Relaxed structures from a DFT study of Ta on Zr's site beside an adatom of H in free-standing monolayer 1T-ZrS2

They can include metastable forms and reference structures, such as a clean host or a free molecule. Learned potentials proposed many of the starting structures, and made any amorphous part.

A slab (HS72TaZr35, charge +2), relaxed in r2SCAN+rVV10:
109
Lattice="22.0701 0 0 -11.035 19.1132 0 0 0 19" pbc="T T F"
S 1.845 1.067 7.434
S 16.505 1.104 7.446
S 9.207 13.741 7.436
S 1.842 13.805 7.443
S 7.399 17.017 7.449
S 20.339 0.97 7.51
S 5.503 1.079 7.524
S 9.191 1.087 7.519
S 12.863 1.084 7.511
S 0.039 4.224 7.483
S 3.684 4.226 7.529
S 18.387 4.23 7.475
S 14.703 4.252 7.53
S -1.845 7.419 7.465
S 1.858 7.416 7.483
S 5.535 7.414 7.522
S 12.865 7.424 7.537
S 16.544 7.419 7.502
S -3.687 10.61 7.467
S 0.002 10.61 7.455
S 3.696 10.602 7.474
S 7.369 10.595 7.507
S 11.034 10.604 7.522
S 14.7 10.614 7.496
S -5.53 13.804 7.456
S -1.843 13.807 7.451
S 5.536 13.79 7.451
S 12.858 13.807 7.463
S -7.357 17.036 7.473
S -3.681 17.015 7.475
S -0.003 17.013 7.472
S 3.676 17.014 7.453
S 11.01 17.131 7.503
S 7.358 4.248 7.561
S 11.029 4.254 7.557
S 9.199 7.421 7.555
Ta 0.215 0.121 8.768
Zr 18.262 0.056 8.805
Zr 9.178 15.786 8.796
Zr 5.503 15.919 8.847
Zr 12.882 15.908 8.845
Zr 7.395 0.003 8.938
Zr 11.031 0.001 8.943
Zr 14.664 -0.001 8.936
Zr 20.22 3.199 8.857
Zr -3.676 6.383 8.925
Zr -0.013 6.391 8.889
Zr 3.7 6.401 8.945
Zr -5.514 9.557 8.923
Zr -1.838 9.565 8.899
Zr 1.835 9.562 8.899
Zr 5.516 9.552 8.944
Zr -7.343 12.735 8.914
Zr -3.669 12.738 8.893
Zr 0 12.741 8.885
Zr 3.667 12.74 8.881
Zr 7.331 12.699 8.929
Zr -5.506 15.906 8.877
Zr -1.836 15.921 8.892
Zr 1.832 15.918 8.88
Zr 5.539 3.198 9.006
Zr 9.202 3.195 9.005
Zr 12.864 3.196 8.988
Zr 16.528 3.222 8.968
Zr 1.877 3.278 8.993
Zr 7.368 6.371 9.006
Zr 11.038 6.372 9.005
Zr 14.707 6.381 8.968
Zr 9.201 9.541 8.982
Zr 12.88 9.546 8.962
Zr 11.054 12.702 8.956
Zr -7.256 19.099 8.985
S 9.277 18.095 10.222
S 0.011 1.987 10.298
S 18.424 2.091 10.317
S -1.821 5.264 10.335
S -0.002 8.488 10.338
S -5.515 11.697 10.348
S -1.836 11.684 10.333
S 1.84 11.689 10.329
S -7.386 14.903 10.324
S -3.686 14.868 10.33
S 0.006 14.863 10.327
S 3.698 14.877 10.312
S 7.381 14.895 10.307
S 11.025 14.908 10.306
S -9.305 18.123 10.293
S 5.555 18.054 10.312
S 3.657 2.108 10.399
S 7.354 2.099 10.419
S 11.041 2.103 10.415
S 14.73 2.107 10.391
S 1.816 5.315 10.396
S 5.498 5.317 10.422
S 9.197 5.309 10.445
S 12.89 5.311 10.427
S 16.578 5.31 10.391
S -3.664 8.491 10.354
S 3.662 8.501 10.375
S 7.344 8.511 10.414
S 11.045 8.509 10.423
S 14.732 8.507 10.393
S 5.505 11.698 10.362
S 9.192 11.704 10.383
S 12.888 11.704 10.381
S -5.524 18.026 10.387
S -1.844 18.032 10.37
S 1.846 18.03 10.363
H 9.338 18.122 11.566

A slab (HS72TaZr35), relaxed in r2SCAN+rVV10:
109
Lattice="22.0701 0 0 -11.035 19.1132 0 0 0 19" pbc="T T F"
S 5.484 1.054 7.712
S 9.186 1.058 7.67
S 12.887 1.057 7.67
S 16.588 1.053 7.713
S 0.001 4.217 7.722
S 3.654 4.223 7.715
S 7.339 4.237 7.68
S 11.037 4.245 7.662
S 14.733 4.237 7.679
S 18.418 4.223 7.715
S -1.831 7.417 7.684
S 1.834 7.418 7.684
S 5.508 7.426 7.673
S 9.194 7.435 7.663
S 12.878 7.434 7.662
S 16.564 7.426 7.672
S -3.676 10.618 7.663
S 0.002 10.614 7.662
S 3.679 10.618 7.665
S 7.359 10.63 7.671
S 11.036 10.639 7.679
S 14.714 10.631 7.67
S -5.526 13.815 7.678
S -1.841 13.806 7.659
S 1.844 13.806 7.66
S 5.529 13.817 7.68
S 9.206 13.839 7.712
S 12.866 13.839 7.711
S -7.383 17.007 7.716
S -3.692 16.993 7.678
S 0.002 16.989 7.661
S 3.696 16.993 7.68
S 7.387 17.006 7.719
S 1.683 0.972 7.927
S 20.388 0.972 7.927
S 11.035 17.171 7.926
Zr 11.036 0 9.099
Zr 9.196 3.185 9.103
Zr 12.875 3.185 9.104
Zr -3.669 6.368 9.129
Zr 0.002 6.362 9.143
Zr 3.672 6.368 9.128
Zr 7.356 6.371 9.104
Zr 11.037 6.372 9.1
Zr 14.717 6.373 9.104
Zr -5.516 9.557 9.099
Zr -1.837 9.555 9.106
Zr 1.839 9.555 9.106
Zr 5.518 9.557 9.103
Zr 9.196 9.558 9.104
Zr 12.877 9.559 9.103
Zr -3.678 12.744 9.102
Zr 0.001 12.742 9.096
Zr 3.681 12.744 9.105
Zr 7.357 12.749 9.124
Zr -7.354 12.75 9.126
Zr -5.525 15.933 9.132
Zr -1.84 15.927 9.102
Zr 1.842 15.927 9.103
Zr 5.526 15.933 9.135
Zr -3.682 19.109 9.124
Zr 3.684 19.109 9.126
Zr 3.67 0.006 9.176
Zr 18.402 0.008 9.177
Zr 1.836 3.172 9.177
Zr 5.516 3.185 9.156
Zr 16.553 3.187 9.154
Zr 20.233 3.171 9.178
Zr 11.035 12.743 9.152
Zr 9.205 15.936 9.179
Zr 12.864 15.934 9.172
Ta -11.032 19.111 9.629
S 11.036 2.122 10.541
S 9.199 5.31 10.541
S 12.874 5.311 10.541
S 7.358 8.496 10.543
S 11.037 8.493 10.541
S 14.716 8.496 10.542
S -5.51 11.678 10.548
S -1.836 11.683 10.54
S 1.838 11.683 10.541
S 5.513 11.679 10.549
S -3.669 14.862 10.549
S 0.001 14.864 10.539
S -1.832 18.048 10.547
S 1.834 18.048 10.548
S 3.701 2.135 10.617
S 7.372 2.121 10.563
S 14.701 2.122 10.564
S 18.371 2.136 10.617
S -1.841 5.327 10.594
S 1.842 5.327 10.594
S 5.525 5.322 10.566
S 16.548 5.322 10.565
S -3.678 8.503 10.55
S 0.001 8.506 10.555
S 3.679 8.502 10.551
S 9.189 11.67 10.563
S 12.884 11.67 10.562
S 11.037 14.841 10.615
S -7.34 14.857 10.587
S 3.671 14.862 10.551
S 7.343 14.856 10.59
S -5.499 18.043 10.588
S 5.501 18.044 10.59
S 0.001 2.23 10.713
S -9.101 17.997 10.709
S 9.105 18 10.71
H 0.004 0 11.341

A slab (HS72TaZr35, net moment 2 μB), relaxed in r2SCAN+rVV10:
109
Lattice="22.0701 0 0 -11.035 19.1132 0 0 0 19" pbc="T T F"
S 20.253 1.048 7.439
S 5.566 1.108 7.429
S 12.859 13.742 7.43
S -7.388 17.009 7.432
S 1.73 0.995 7.507
S 9.206 1.082 7.51
S 12.882 1.079 7.522
S 16.563 1.076 7.524
S -0.031 4.228 7.489
S 3.672 4.239 7.498
S 14.711 4.249 7.543
S 18.386 4.231 7.526
S 7.363 4.256 7.523
S 11.037 4.256 7.546
S -1.846 7.415 7.51
S 1.832 7.42 7.504
S 5.516 7.429 7.523
S 9.198 7.433 7.534
S 12.869 7.428 7.544
S 16.543 7.419 7.522
S -3.685 10.605 7.494
S 0.002 10.609 7.497
S 3.679 10.618 7.508
S 7.36 10.622 7.522
S 11.031 10.611 7.522
S 14.702 10.603 7.511
S -5.53 13.787 7.464
S -1.837 13.803 7.474
S 1.848 13.806 7.496
S 5.525 13.815 7.5
S 9.201 13.814 7.495
S -3.67 17.011 7.464
S 0.008 17.004 7.493
S 3.688 17.007 7.506
S 7.358 17.029 7.485
S 11.037 17.118 7.502
Zr 3.778 0.077 8.773
Zr 12.857 15.808 8.773
Zr 7.395 0.003 8.94
Zr 11.052 0.005 8.948
Ta 21.888 0.111 8.876
Zr 1.803 3.143 8.901
Zr 0.004 6.346 8.95
Zr 3.653 6.357 8.949
Zr -1.834 9.546 8.937
Zr 1.84 9.548 8.95
Zr 16.559 9.538 8.947
Zr -7.34 12.71 8.943
Zr -3.671 12.74 8.908
Zr 0.008 12.737 8.928
Zr 3.686 12.745 8.95
Zr 7.358 12.773 8.947
Zr -5.522 15.932 8.858
Zr -1.833 15.922 8.908
Zr 1.851 15.927 8.933
Zr 5.541 15.935 8.939
Zr 9.218 15.982 8.895
Zr 14.718 0.001 8.959
Zr 18.366 0.016 8.975
Zr 5.512 3.227 8.954
Zr 9.196 3.196 8.977
Zr 12.875 3.19 8.989
Zr 16.552 3.19 8.983
Zr 20.212 3.191 8.981
Zr -3.671 6.361 8.959
Zr 7.346 6.387 8.962
Zr 11.031 6.375 8.992
Zr 14.712 6.371 8.986
Zr 5.509 9.562 8.955
Zr 9.179 9.56 8.962
Zr 12.867 9.554 8.974
Zr 10.998 12.729 8.953
S -9.272 18.097 10.225
S 3.661 2.073 10.337
S -7.392 14.902 10.303
S -3.707 14.883 10.331
S 11.069 14.91 10.335
S -5.565 18.067 10.303
S -0.013 2.04 10.377
S 7.339 2.114 10.386
S 11.03 2.113 10.412
S 14.715 2.116 10.417
S 18.395 2.121 10.429
S -1.836 5.296 10.413
S 1.822 5.271 10.378
S 5.499 5.303 10.405
S 9.181 5.313 10.418
S 12.873 5.312 10.43
S 16.56 5.312 10.417
S -3.673 8.499 10.391
S -0.006 8.486 10.383
S 3.666 8.49 10.391
S 7.346 8.502 10.409
S 11.027 8.509 10.417
S 14.721 8.506 10.41
S -5.513 11.697 10.375
S -1.847 11.69 10.361
S 1.832 11.686 10.379
S 5.516 11.696 10.39
S 9.193 11.703 10.404
S 12.875 11.701 10.386
S -0.011 14.869 10.36
S 3.684 14.878 10.378
S 7.381 14.903 10.372
S -1.851 18.041 10.374
S 1.84 18.045 10.39
S 5.532 18.056 10.407
S 9.264 18.112 10.368
H -9.3 18.116 11.571

A slab (HS72TaZr35), relaxed in r2SCAN+rVV10:
109
Lattice="22.0701 0 0 -11.035 19.1132 0 0 0 19" pbc="T T F"
S 20.279 1.034 7.4
S 5.54 1.102 7.427
S -0.026 4.229 7.45
S 12.852 13.765 7.423
S 7.36 17.023 7.449
S 1.714 1.013 7.517
S 9.194 1.077 7.487
S 12.879 1.073 7.478
S 16.565 1.073 7.475
S 3.677 4.239 7.475
S 14.713 4.248 7.491
S 18.389 4.233 7.475
S 7.356 4.251 7.499
S 11.036 4.253 7.504
S -1.844 7.421 7.47
S 1.835 7.423 7.47
S 5.516 7.428 7.49
S 9.196 7.432 7.5
S 12.869 7.429 7.503
S 16.546 7.423 7.478
S -3.686 10.613 7.468
S -0.003 10.615 7.467
S 3.678 10.618 7.475
S 7.36 10.622 7.488
S 11.031 10.617 7.496
S 14.701 10.613 7.485
S -5.536 13.801 7.461
S -1.845 13.808 7.458
S 1.84 13.809 7.467
S 5.523 13.813 7.468
S 9.202 13.81 7.471
S -7.398 17.016 7.46
S -3.684 17.009 7.462
S 0.001 17 7.468
S 3.686 17.001 7.469
S 11.015 17.125 7.516
Zr 3.766 0.071 8.809
Zr 12.857 15.816 8.802
Zr 7.389 0.002 8.932
Zr 11.058 0.006 8.916
Zr 14.737 0.002 8.915
Zr 18.39 0.023 8.924
Ta 21.896 0.102 8.905
Zr 1.83 3.179 8.87
Zr 5.524 3.211 8.949
Zr 9.204 3.188 8.939
Zr 12.884 3.182 8.94
Zr 16.558 3.182 8.923
Zr 20.209 3.177 8.923
Zr -0.008 6.348 8.904
Zr -3.669 6.352 8.916
Zr 3.664 6.374 8.916
Zr 7.359 6.376 8.937
Zr 14.721 6.365 8.94
Zr -1.843 9.547 8.911
Zr 12.877 9.549 8.936
Zr 16.559 9.535 8.915
Zr 1.828 9.555 8.909
Zr 5.51 9.56 8.917
Zr 9.193 9.552 8.935
Zr -7.341 12.714 8.93
Zr -3.678 12.741 8.896
Zr -0.001 12.744 8.902
Zr 11.016 12.723 8.946
Zr 3.675 12.753 8.907
Zr 7.346 12.753 8.913
Zr -5.525 15.933 8.876
Zr -1.838 15.93 8.897
Zr 1.846 15.937 8.911
Zr 5.533 15.948 8.903
Zr 9.196 15.938 8.867
Zr 11.044 6.367 8.951
S 0.006 2.044 10.339
S 3.659 2.095 10.336
S 1.826 5.278 10.344
S -0.004 8.484 10.346
S -1.845 11.686 10.34
S 1.835 11.683 10.346
S -7.393 14.891 10.316
S -3.702 14.88 10.329
S -0.007 14.869 10.34
S 3.686 14.875 10.344
S 7.378 14.893 10.342
S 11.052 14.897 10.332
S -9.29 18.105 10.253
S -5.556 18.069 10.318
S 9.269 18.085 10.337
S 7.351 2.119 10.373
S 11.038 2.115 10.376
S 14.725 2.114 10.369
S 18.402 2.118 10.384
S -1.83 5.286 10.371
S 5.502 5.311 10.378
S 9.189 5.31 10.382
S 12.879 5.307 10.387
S 16.566 5.305 10.369
S -3.67 8.492 10.355
S 3.669 8.492 10.354
S 7.346 8.502 10.371
S 11.031 8.502 10.38
S 14.722 8.498 10.375
S -5.515 11.689 10.359
S 5.516 11.692 10.353
S 9.187 11.694 10.375
S 12.875 11.689 10.369
S -1.845 18.045 10.36
S 1.846 18.046 10.355
S 5.541 18.055 10.37
H -9.33 18.117 11.6

A slab (HS72TaZr35), relaxed in r2SCAN+rVV10:
109
Lattice="22.0701 0 0 -11.035 19.1132 0 0 0 19" pbc="T T F"
S 3.724 4.251 7.425
S 18.346 4.251 7.422
S 7.386 16.979 7.447
S 11.036 17.049 7.401
S 1.733 0.98 7.516
S 20.339 0.98 7.516
S 5.511 1.068 7.475
S 9.19 1.067 7.492
S 12.877 1.067 7.489
S 16.559 1.069 7.471
S 0 4.205 7.455
S 7.36 4.248 7.501
S 14.709 4.249 7.498
S 11.034 4.251 7.502
S -1.852 7.423 7.46
S 1.852 7.422 7.461
S 5.529 7.426 7.487
S 9.201 7.432 7.505
S 12.868 7.433 7.505
S 16.54 7.428 7.486
S -3.688 10.618 7.469
S 0 10.615 7.459
S 3.687 10.616 7.467
S 7.369 10.619 7.477
S 11.035 10.619 7.491
S 14.701 10.62 7.48
S -5.531 13.808 7.472
S -1.845 13.806 7.469
S 1.843 13.806 7.466
S 5.53 13.808 7.467
S 9.21 13.812 7.475
S 12.861 13.812 7.477
S -7.385 16.979 7.452
S -3.69 16.994 7.473
S -0.002 16.993 7.476
S 3.688 16.994 7.468
Zr 1.941 3.228 8.802
Zr 20.128 3.23 8.801
Zr 3.669 0 8.868
Zr 18.399 -0.001 8.864
Zr 9.201 3.188 8.94
Zr 12.868 3.189 8.937
Zr 16.528 3.182 8.947
Zr -3.695 6.4 8.929
Zr 0 6.366 8.874
Zr 3.694 6.4 8.931
Zr 7.361 6.38 8.94
Zr 14.708 6.38 8.938
Zr -1.841 9.561 8.898
Zr 1.841 9.561 8.898
Zr 5.532 9.575 8.915
Zr 9.196 9.569 8.94
Zr 12.872 9.568 8.942
Zr 16.538 9.575 8.917
Zr -3.689 12.747 8.912
Zr 0 12.742 8.903
Zr 3.689 12.747 8.909
Zr -7.367 12.76 8.918
Zr 7.368 12.762 8.914
Zr 11.034 12.75 8.921
Zr -5.54 15.935 8.906
Zr -1.846 15.922 8.911
Zr 1.846 15.922 8.907
Zr 5.541 15.935 8.901
Zr 9.214 15.918 8.924
Zr 12.858 15.915 8.926
Ta 11.034 18.912 8.907
Zr -3.683 19.103 8.92
Zr -0.001 19.108 8.92
Zr 3.681 19.103 8.914
Zr 5.541 3.182 8.95
Zr 11.034 6.383 8.953
S -0.001 2.021 10.25
S 3.64 2.126 10.334
S 18.428 2.125 10.33
S -1.835 5.269 10.314
S 1.834 5.269 10.315
S 0 8.47 10.33
S -1.837 11.676 10.341
S 1.838 11.677 10.34
S -3.69 14.871 10.348
S 0.001 14.864 10.347
S 3.69 14.872 10.343
S -9.263 18.1 10.34
S -5.554 18.06 10.345
S 5.552 18.06 10.34
S 9.259 18.099 10.338
S 7.349 2.113 10.381
S 11.035 2.114 10.374
S 14.721 2.112 10.376
S 5.508 5.31 10.373
S 9.192 5.306 10.385
S 12.878 5.305 10.383
S 16.561 5.309 10.37
S -3.669 8.495 10.36
S 3.669 8.496 10.36
S 7.349 8.505 10.376
S 11.034 8.504 10.389
S 14.72 8.504 10.377
S -5.516 11.692 10.357
S 5.515 11.693 10.354
S 9.193 11.698 10.368
S 12.875 11.698 10.37
S -7.372 14.887 10.373
S 7.37 14.888 10.368
S 11.034 14.88 10.382
S -1.847 18.048 10.357
S 1.849 18.047 10.354
H 0.001 1.999 11.599

A slab (HS72TaZr35, charge +1, net moment 1 μB), relaxed in r2SCAN+rVV10:
109
Lattice="22.0701 0 0 -11.035 19.1132 0 0 0 19" pbc="T T F"
S 20.257 1.045 7.425
S 5.562 1.111 7.426
S 12.856 13.747 7.424
S -5.534 13.794 7.45
S -1.842 13.806 7.449
S -7.4 17.017 7.437
S 1.715 0.996 7.514
S 9.202 1.081 7.495
S 12.88 1.08 7.501
S 16.561 1.074 7.493
S -0.025 4.226 7.459
S 3.684 4.24 7.472
S 14.71 4.248 7.521
S 18.385 4.233 7.495
S 7.364 4.255 7.511
S 11.04 4.255 7.529
S -1.848 7.418 7.475
S 1.838 7.423 7.469
S 5.523 7.427 7.494
S 9.203 7.43 7.518
S 12.87 7.426 7.525
S 16.542 7.42 7.499
S -3.687 10.607 7.469
S -0.003 10.613 7.462
S 3.683 10.617 7.472
S 7.365 10.619 7.492
S 11.033 10.61 7.507
S 14.701 10.605 7.492
S 1.842 13.809 7.46
S 5.526 13.81 7.464
S 9.207 13.803 7.465
S -3.678 17.012 7.451
S 0.004 17.007 7.469
S 3.684 17.008 7.474
S 7.358 17.026 7.455
S 11.032 17.131 7.507
Zr 3.785 0.074 8.771
Zr 12.862 15.803 8.772
Zr 9.196 15.927 8.842
Zr 7.4 -0.001 8.929
Zr 11.051 0.004 8.927
Zr 14.71 0.004 8.931
Zr 18.352 0.017 8.937
Ta 21.886 0.113 8.889
Zr 1.841 3.193 8.859
Zr 16.548 3.196 8.95
Zr 20.212 3.191 8.939
Zr -3.673 6.36 8.93
Zr -0.005 6.364 8.902
Zr 3.668 6.382 8.915
Zr 9.191 9.549 8.947
Zr 16.561 9.537 8.923
Zr -1.841 9.551 8.908
Zr 1.832 9.558 8.903
Zr 5.512 9.561 8.919
Zr -7.333 12.708 8.925
Zr -3.674 12.74 8.887
Zr 0 12.74 8.893
Zr 3.671 12.745 8.902
Zr 7.343 12.747 8.914
Zr -5.518 15.93 8.851
Zr -1.834 15.921 8.885
Zr 1.842 15.929 8.902
Zr 5.522 15.929 8.893
Zr 5.535 3.222 8.957
Zr 9.207 3.195 8.959
Zr 12.878 3.189 8.973
Zr 7.362 6.381 8.95
Zr 11.041 6.371 8.977
Zr 14.716 6.372 8.965
Zr 12.877 9.548 8.955
Zr 11.013 12.711 8.95
S -9.273 18.099 10.23
S 0.008 2.043 10.336
S 3.661 2.088 10.315
S 1.828 5.273 10.338
S 0 8.486 10.342
S -1.843 11.688 10.334
S 1.835 11.684 10.339
S -7.394 14.898 10.295
S -3.704 14.882 10.313
S -0.008 14.867 10.332
S 3.687 14.873 10.338
S 7.385 14.9 10.329
S 11.053 14.903 10.309
S -5.565 18.067 10.297
S 9.275 18.095 10.326
S 7.346 2.113 10.376
S 11.033 2.11 10.393
S 14.723 2.112 10.39
S 18.407 2.113 10.386
S -1.824 5.295 10.37
S 5.498 5.314 10.38
S 9.185 5.311 10.402
S 12.879 5.31 10.412
S 16.569 5.307 10.391
S -3.668 8.497 10.362
S 3.666 8.493 10.353
S 7.343 8.506 10.381
S 11.03 8.507 10.399
S 14.725 8.504 10.39
S -5.51 11.695 10.354
S 5.515 11.695 10.352
S 9.185 11.699 10.377
S 12.878 11.697 10.372
S -1.847 18.039 10.356
S 1.844 18.041 10.363
S 5.539 18.047 10.368
H -9.29 18.127 11.576

A slab (HS72TaZr35, charge +1, net moment 1 μB), relaxed in r2SCAN+rVV10:
109
Lattice="22.0701 0 0 -11.035 19.1132 0 0 0 19" pbc="T T F"
H 21.134 0.54 7.744
S 19.971 1.214 7.911
S 5.528 1.079 8.234
S 16.527 1.081 8.225
S 0.022 4.208 8.208
S 18.364 4.262 8.226
S -1.849 7.424 8.21
S 1.857 7.414 8.205
S 5.526 7.416 8.249
S 16.532 7.431 8.248
S -3.692 10.613 8.221
S 0.004 10.612 8.199
S 3.695 10.611 8.209
S 7.376 10.622 8.246
S -5.53 13.8 8.231
S -1.841 13.809 8.205
S 1.849 13.807 8.199
S 5.542 13.801 8.202
S 12.867 13.792 8.229
S -7.362 16.996 8.226
S -3.679 17.007 8.234
S -0.001 17.008 8.223
S 3.681 17.006 8.209
S 7.404 16.993 8.204
S 1.724 0.946 8.331
S 9.19 1.079 8.264
S 12.865 1.083 8.251
S 3.671 4.209 8.255
S 7.354 4.242 8.281
S 11.031 4.254 8.291
S 14.704 4.254 8.274
S 9.202 7.43 8.279
S 12.867 7.434 8.287
S 11.039 10.626 8.275
S 14.698 10.618 8.258
S 9.226 13.834 8.251
S 11.08 17.153 8.33
Zr 3.783 0.013 9.636
Zr -1.86 3.264 9.636
Zr 0.009 6.38 9.616
Zr -1.834 9.562 9.642
Zr 1.845 9.559 9.641
Zr 0.006 12.74 9.633
Zr 3.68 12.739 9.641
Zr 12.918 15.832 9.632
Zr 1.838 15.923 9.643
Zr 5.514 15.919 9.611
Zr 7.28 19.094 9.63
Zr 11.034 0.002 9.69
Zr 14.682 0.005 9.67
Zr 1.85 3.179 9.694
Zr 5.525 3.201 9.732
Zr 9.199 3.191 9.73
Zr 12.867 3.193 9.726
Zr 16.537 3.196 9.706
Zr 3.68 6.369 9.676
Zr 7.362 6.375 9.711
Zr 11.035 6.373 9.736
Zr 14.704 6.376 9.722
Zr 18.373 6.398 9.668
Zr -5.518 9.559 9.686
Zr 5.521 9.556 9.671
Zr 9.196 9.552 9.707
Zr 12.873 9.554 9.724
Zr -7.335 12.718 9.699
Zr -3.666 12.741 9.65
Zr 7.36 12.745 9.671
Zr 11.025 12.73 9.725
Zr -5.498 15.92 9.656
Zr -1.83 15.922 9.653
Zr 9.207 15.925 9.693
Zr -3.646 19.11 9.705
Ta -10.772 18.964 9.944
S -0.062 1.997 11.041
S 9.275 18.171 11.039
S 3.666 2.091 11.136
S 14.725 2.107 11.139
S 18.435 2.099 11.063
S -1.821 5.299 11.085
S 1.816 5.285 11.103
S 5.497 5.312 11.144
S 16.573 5.311 11.138
S -3.66 8.5 11.109
S 0.007 8.479 11.075
S 3.667 8.492 11.099
S 7.343 8.506 11.139
S -5.499 11.693 11.124
S -1.825 11.679 11.082
S 1.845 11.679 11.077
S 5.518 11.696 11.097
S 9.186 11.701 11.139
S 12.884 11.698 11.146
S -7.355 14.886 11.119
S -3.673 14.863 11.099
S 0.011 14.856 11.084
S 3.699 14.871 11.073
S 7.367 14.901 11.099
S 11.059 14.894 11.131
S -5.532 18.04 11.123
S -1.838 18.03 11.128
S 1.847 18.035 11.111
S 5.538 18.042 11.082
S 7.348 2.109 11.154
S 11.036 2.109 11.157
S 9.186 5.313 11.166
S 12.879 5.31 11.17
S 11.03 8.507 11.163
S 14.728 8.506 11.151
S -9.167 18.034 11.256

A slab (HS72TaZr35, charge +2), relaxed in HSE06:
109
Lattice="22.0655 0 0 -11.0328 19.1093 0 0 0 19" pbc="T T F"
S 1.847 1.064 7.44
S 16.503 1.102 7.441
S 0 10.608 7.444
S 9.207 13.742 7.447
S -1.846 13.805 7.445
S 1.841 13.802 7.434
S 5.538 13.787 7.449
S 3.677 17.01 7.449
S 20.339 0.965 7.521
S 5.497 1.076 7.531
S 9.186 1.084 7.514
S 12.861 1.082 7.502
S 0.042 4.219 7.484
S 3.682 4.222 7.529
S 14.701 4.25 7.519
S 18.386 4.227 7.469
S 11.026 4.251 7.546
S -1.844 7.416 7.456
S 1.857 7.411 7.474
S 5.533 7.412 7.513
S 9.196 7.421 7.546
S 12.862 7.425 7.527
S 16.542 7.418 7.492
S -3.687 10.61 7.46
S 3.696 10.6 7.464
S 7.369 10.596 7.503
S 11.032 10.606 7.521
S 14.696 10.616 7.494
S -5.532 13.804 7.459
S 12.853 13.808 7.473
S -7.358 17.034 7.489
S -3.685 17.011 7.477
S -0.004 17.009 7.465
S 7.403 17.01 7.46
S 11.004 17.129 7.526
S 7.353 4.244 7.556
Ta 0.226 0.127 8.781
Zr 18.253 0.057 8.8
Zr 20.214 3.198 8.846
Zr 9.175 15.777 8.814
Zr 5.502 15.916 8.838
Zr 7.396 0.002 8.933
Zr 11.029 0 8.929
Zr 14.659 -0.002 8.922
Zr -3.676 6.383 8.91
Zr -0.015 6.391 8.876
Zr 3.701 6.403 8.93
Zr 14.704 6.38 8.948
Zr 5.515 9.55 8.927
Zr 12.878 9.543 8.949
Zr -5.514 9.555 8.908
Zr -1.838 9.564 8.881
Zr 1.834 9.56 8.878
Zr -7.342 12.732 8.913
Zr -3.669 12.735 8.883
Zr -0.001 12.738 8.868
Zr 3.665 12.738 8.866
Zr 7.328 12.693 8.923
Zr -5.505 15.9 8.88
Zr -1.836 15.917 8.88
Zr 1.831 15.913 8.867
Zr 12.878 15.904 8.852
Zr 5.54 3.198 9.002
Zr 9.2 3.195 8.99
Zr 12.861 3.195 8.97
Zr 16.523 3.222 8.952
Zr 1.88 3.285 8.99
Zr 7.368 6.369 8.989
Zr 11.035 6.37 8.985
Zr 9.199 9.538 8.971
Zr 11.052 12.697 8.957
Zr -7.247 19.094 8.994
S 9.271 18.096 10.222
S 0.011 1.996 10.296
S 18.417 2.094 10.3
S -1.822 5.265 10.315
S -3.662 8.489 10.33
S -0.002 8.488 10.314
S -5.511 11.691 10.332
S -1.834 11.679 10.311
S 1.838 11.684 10.304
S 5.499 11.691 10.342
S -7.382 14.897 10.319
S -3.681 14.862 10.317
S 0.006 14.858 10.305
S 3.694 14.872 10.292
S 7.371 14.886 10.302
S 11.023 14.9 10.307
S 1.844 18.026 10.343
S -9.299 18.123 10.3
S 5.548 18.051 10.297
S 3.658 2.113 10.391
S 7.357 2.101 10.404
S 11.04 2.103 10.392
S 14.726 2.108 10.368
S 1.816 5.32 10.38
S 5.497 5.321 10.403
S 9.196 5.308 10.421
S 12.888 5.31 10.4
S 16.574 5.309 10.367
S 3.659 8.501 10.351
S 7.341 8.507 10.391
S 11.043 8.504 10.401
S 14.729 8.502 10.37
S 9.187 11.696 10.371
S 12.886 11.695 10.37
S -5.516 18.021 10.384
S -1.84 18.027 10.353
H 9.298 18.127 11.566
